Relaxed crystal structures

Rb2Se2 (P-62m), relaxed in r2SCAN:
{"group": "P-62m", "cell": {"a": 9.338, "c": 6.262}, "sites": [["Rb", "3f", 0.3125, 0, 0], ["Rb", "3g", 0.6473, 0, 0.5], ["Se", "2e", 0, 0, 0.308], ["Se", "4h", "1/3", "2/3", 0.1933]]}

Be4Te3Se (P-4m2), relaxed in r2SCAN:
{"group": "P-4m2", "cell": {"a": 3.92, "c": 11.049}, "sites": [["Be", "2g", 0, 0.5, 0.13], ["Be", "2g", 0, 0.5, 0.6103], ["Te", "1a", 0, 0, 0], ["Te", "2f", 0.5, 0.5, 0.2595], ["Se", "1d", 0, 0, 0.5]]}

Be4Te3Se (I-42m), relaxed in r2SCAN:
{"group": "I-42m", "cell": {"a": 5.537, "c": 11.06}, "sites": [["Be", "8i", 0.2355, 0.2355, 0.1198], ["Se", "2a", 0, 0, 0], ["Te", "2b", 0, 0, 0.5], ["Te", "4d", 0, 0.5, 0.25]]}
